Relaxed structures: P63/mmc AlTi4N3(0001) on R-3m Sb2Te2Se(0001)

13 cells of AlTi4N3(0001) on 7 of Sb2Te2Se(0001), with [7-2-50] along [41-50]; the film is strained by +3.5% and +3.5% in the plane and −2.0% along its normal. The learned potential PET-MAD placed the film on the substrate, for up to three pairs of terminations. DFT then relaxed up to 6 Å on each side of the interface, with the rest of the substrate held and the rest of the film rigid, and the same atoms of each slab alone.

The interface (13 Al, 39 N, 42 Sb, 21 Se, 42 Te and 52 Ti atoms), relaxed in r2SCAN+rVV10:
209
Lattice="-2.0995 10.9095 0 -8.3982 -7.273 0 0 0 53.76" pbc="T T F"
Te -6.294 -3.638 6.758
Te -8.393 -0.001 6.758
Te -4.194 -0.001 6.758
Te -10.493 3.635 6.758
Te -6.294 3.635 6.758
Te -2.095 3.635 6.758
Te -4.194 7.272 6.758
Sb -8.395 -2.423 8.482
Sb -4.195 -2.423 8.482
Sb -6.295 1.214 8.482
Sb -2.096 1.213 8.482
Sb -8.395 4.85 8.482
Sb -4.195 4.85 8.482
Sb -2.096 8.486 8.482
Se -8.392 -4.846 10.278
Se -6.293 -1.21 10.278
Se -2.094 -1.21 10.278
Se -8.392 2.427 10.278
Se -4.193 2.427 10.278
Se -6.293 6.063 10.278
Se -2.094 6.063 10.278
Sb -6.299 -3.637 12.072
Sb -8.398 0 12.072
Sb -4.199 0 12.072
Sb 0 0 12.072
Sb -6.299 3.636 12.072
Sb -2.1 3.636 12.072
Sb -4.199 7.273 12.072
Te -8.398 -2.424 13.806
Te -4.199 -2.424 13.806
Te -6.299 1.212 13.806
Te -2.099 1.212 13.806
Te -8.398 4.849 13.806
Te -4.199 4.849 13.806
Te -2.099 8.485 13.806
Te -8.398 -4.849 16.915
Te -6.299 -1.212 16.915
Te -2.1 -1.212 16.915
Te -8.398 2.424 16.915
Te -4.199 2.424 16.915
Te -6.299 6.061 16.915
Te -2.099 6.061 16.915
Sb -6.299 -3.637 18.649
Sb -8.398 0 18.649
Sb -4.199 0 18.649
Sb 0 0 18.649
Sb -6.299 3.636 18.649
Sb -2.1 3.636 18.649
Sb -4.199 7.273 18.649
Se -8.398 -2.424 20.431
Se -4.199 -2.424 20.431
Se -6.299 1.212 20.431
Se -2.099 1.212 20.431
Se -8.398 4.849 20.431
Se -4.199 4.849 20.431
Se -2.099 8.485 20.431
Sb -8.398 -4.849 22.212
Sb -6.299 -1.212 22.212
Sb -2.1 -1.212 22.212
Sb -8.398 2.424 22.212
Sb -4.199 2.424 22.212
Sb -6.299 6.061 22.212
Sb -2.099 6.061 22.212
Te -6.299 -3.637 23.947
Te -8.398 0 23.947
Te -4.199 0 23.947
Te 0 0 23.947
Te -6.299 3.636 23.947
Te -2.1 3.636 23.947
Te -4.199 7.273 23.947
Te -8.398 -2.424 27.055
Te -4.199 -2.424 27.055
Te -6.299 1.212 27.055
Te -2.099 1.212 27.055
Te -8.398 4.849 27.055
Te -4.199 4.849 27.055
Te -2.099 8.485 27.055
Sb -8.398 -4.849 28.79
Sb -6.299 -1.212 28.79
Sb -2.1 -1.212 28.79
Sb -8.398 2.424 28.79
Sb -4.199 2.424 28.79
Sb -6.299 6.061 28.79
Sb -2.099 6.061 28.79
Se -4.21 0.063 30.338
Se -1.991 3.579 30.539
Se -6.354 -3.782 30.606
Se -10.388 3.679 30.593
Se -4.082 7.186 30.65
Se -8.475 -0.092 30.68
Se -6.392 3.712 30.676
Sb -8.419 4.832 31.869
Sb -9.095 -2.109 32.191
Sb -3.444 0.649 32.809
Sb -3.453 5.723 32.94
Sb -3.396 8.546 32.948
Sb -4.105 -2.11 33.135
Sb -6.159 1.189 33.59
Te -5.625 -0.927 35.618
Te -5.105 3.1 35.612
Te -8.578 -4.756 35.714
Te -2.046 -0.508 35.733
Te -8.726 1.623 35.68
Te -7.012 6.156 35.703
Te -2.021 5.665 35.756
Ti -6.529 1.325 37.702
Ti -6.816 -4.83 37.814
Ti -3.944 -0.375 37.797
Ti -9.272 -0.07 37.811
Ti -1.171 1.04 37.837
Ti -1.018 4.112 37.827
Ti -6.346 4.385 37.81
Ti -4.117 -3.428 37.875
Ti -6.694 -1.75 37.891
Ti -3.775 2.692 37.882
Ti -9.096 3.012 37.891
Ti -3.618 5.784 37.897
Ti -3.463 8.896 37.864
N -7.814 -6.312 38.918
N -7.65 -3.263 38.906
N -4.932 -1.837 38.932
N -7.491 -0.171 38.879
N -4.745 1.224 38.875
N -10.064 1.515 38.916
N -1.988 2.625 38.905
N -7.329 2.894 38.876
N -4.586 4.271 38.917
N -4.426 7.381 38.897
N -2.156 -0.479 38.955
N -1.867 5.7 38.951
N -7.145 5.993 38.954
Ti -8.614 -4.746 40.073
Ti -5.887 -3.334 40.126
Ti -3.159 -1.96 40.108
Ti -8.48 -1.678 40.105
Ti -5.712 -0.238 40.083
Ti -2.958 1.11 40.097
Ti -8.284 1.387 40.078
Ti -5.577 2.799 40.08
Ti -2.821 4.196 40.122
Ti -8.134 4.499 40.105
Ti -5.372 5.865 40.109
Ti -2.65 7.308 40.111
Ti -2.482 10.357 40.127
N -6.848 -4.842 41.336
N -4.104 -3.442 41.34
N -6.689 -1.751 41.333
N -3.946 -0.362 41.333
N -9.266 -0.08 41.33
N -1.196 1.038 41.334
N -6.526 1.315 41.325
N -3.783 2.702 41.332
N -9.101 2.992 41.335
N -1.03 4.113 41.335
N -6.358 4.386 41.333
N -3.617 5.788 41.342
N -3.457 8.872 41.339
Ti -7.817 -6.331 42.551
Ti -7.655 -3.254 42.551
Ti -4.91 -1.855 42.551
Ti -2.164 -0.457 42.551
Ti -7.494 -0.177 42.551
Ti -4.748 1.222 42.551
Ti -10.078 1.501 42.551
Ti -2.002 2.62 42.551
Ti -7.332 2.9 42.551
Ti -4.587 4.299 42.551
Ti -1.841 5.697 42.551
Ti -7.171 5.977 42.551
Ti -4.425 7.376 42.551
N -8.622 -4.744 43.728
N -5.877 -3.346 43.728
N -3.131 -1.947 43.728
N -8.461 -1.667 43.728
N -5.715 -0.269 43.728
N -2.97 1.13 43.728
N -8.299 1.41 43.728
N -5.553 2.808 43.728
N -2.808 4.207 43.728
N -8.138 4.487 43.728
N -5.392 5.885 43.728
N -2.647 7.284 43.728
N -2.485 10.361 43.728
Ti -6.845 -4.838 44.84
Ti -4.099 -3.44 44.84
Ti -6.683 -1.761 44.84
Ti -3.938 -0.362 44.84
Ti -9.267 -0.083 44.84
Ti -1.192 1.036 44.84
Ti -6.522 1.316 44.84
Ti -3.776 2.715 44.84
Ti -9.106 2.994 44.84
Ti -1.031 4.113 44.84
Ti -6.36 4.393 44.84
Ti -3.615 5.792 44.84
Ti -3.453 8.869 44.84
Al -7.805 -6.325 47.029
Al -7.643 -3.248 47.029
Al -4.898 -1.849 47.029
Al -2.152 -0.45 47.029
Al -7.482 -0.171 47.029
Al -4.736 1.228 47.029
Al -10.066 1.508 47.029
Al -1.991 2.627 47.029
Al -7.32 2.906 47.029
Al -4.575 4.305 47.029
Al -1.829 5.704 47.029
Al -7.159 5.983 47.029
Al -4.413 7.382 47.029

The strained slab of P63/mmc AlTi4N3(0001) alone (13 Al, 39 N and 52 Ti atoms), relaxed in r2SCAN+rVV10:
104
Lattice="-2.0995 10.9095 0 -8.3982 -7.273 0 0 0 22.4" pbc="T T F"
Ti -6.861 -4.857 6.603
Ti -4.115 -3.458 6.603
Ti -6.7 -1.78 6.604
Ti -3.954 -0.381 6.603
Ti -9.284 -0.102 6.603
Ti -1.209 1.018 6.603
Ti -6.538 1.297 6.603
Ti -3.793 2.696 6.604
Ti -9.122 2.976 6.604
Ti -1.046 4.094 6.603
Ti -6.377 4.375 6.603
Ti -3.631 5.773 6.603
Ti -3.469 8.849 6.603
N -7.831 -6.349 7.665
N -7.67 -3.272 7.665
N -4.924 -1.873 7.665
N -2.179 -0.475 7.665
N -7.509 -0.195 7.665
N -4.762 1.203 7.665
N -2.017 2.602 7.665
N -7.346 2.882 7.665
N -4.601 4.281 7.665
N -1.856 5.679 7.665
N -7.185 5.959 7.665
N -4.44 7.357 7.665
N -1.694 8.756 7.665
Ti -8.639 -4.763 8.867
Ti -5.893 -3.365 8.867
Ti -3.148 -1.966 8.867
Ti -8.477 -1.686 8.868
Ti -5.732 -0.288 8.868
Ti -2.986 1.111 8.868
Ti -8.316 1.391 8.867
Ti -5.571 2.789 8.867
Ti -2.825 4.188 8.868
Ti -8.154 4.468 8.868
Ti -5.409 5.866 8.867
Ti -2.663 7.265 8.867
Ti -2.502 10.342 8.867
N -6.862 -4.858 10.105
N -4.116 -3.459 10.105
N -6.7 -1.781 10.105
N -3.955 -0.382 10.105
N -9.284 -0.102 10.105
N -1.209 1.016 10.105
N -6.539 1.296 10.105
N -3.793 2.695 10.105
N -9.123 2.975 10.105
N -1.048 4.094 10.105
N -6.377 4.373 10.105
N -3.631 5.772 10.105
N -3.47 8.849 10.105
Ti -7.831 -6.351 11.305
Ti -7.67 -3.274 11.305
Ti -4.924 -1.876 11.305
Ti -2.178 -0.477 11.305
Ti -7.508 -0.197 11.305
Ti -4.762 1.201 11.305
Ti -2.017 2.6 11.305
Ti -7.346 2.88 11.305
Ti -4.601 4.279 11.305
Ti -1.855 5.677 11.305
Ti -7.185 5.957 11.305
Ti -4.439 7.356 11.305
Ti -1.694 8.754 11.305
N -8.636 -4.765 12.481
N -5.891 -3.366 12.481
N -3.145 -1.967 12.481
N -8.475 -1.687 12.481
N -5.729 -0.289 12.481
N -2.984 1.11 12.481
N -8.313 1.39 12.481
N -5.568 2.788 12.481
N -2.822 4.187 12.481
N -8.152 4.467 12.481
N -5.406 5.865 12.481
N -2.661 7.264 12.481
N -2.499 10.341 12.481
Ti -6.859 -4.858 13.593
Ti -4.114 -3.46 13.593
Ti -6.698 -1.781 13.593
Ti -3.952 -0.383 13.593
Ti -9.282 -0.103 13.593
Ti -1.206 1.016 13.593
Ti -6.536 1.296 13.593
Ti -3.791 2.694 13.593
Ti -9.12 2.974 13.593
Ti -1.045 4.093 13.593
Ti -6.375 4.373 13.593
Ti -3.629 5.771 13.593
Ti -3.468 8.848 13.593
Al -7.819 -6.345 15.783
Al -7.658 -3.268 15.783
Al -4.912 -1.869 15.783
Al -2.167 -0.471 15.783
Al -7.496 -0.191 15.783
Al -4.751 1.208 15.783
Al -10.08 1.488 15.783
Al -2.005 2.606 15.783
Al -7.335 2.886 15.783
Al -4.589 4.285 15.783
Al -1.844 5.684 15.783
Al -7.173 5.963 15.783
Al -4.428 7.362 15.783
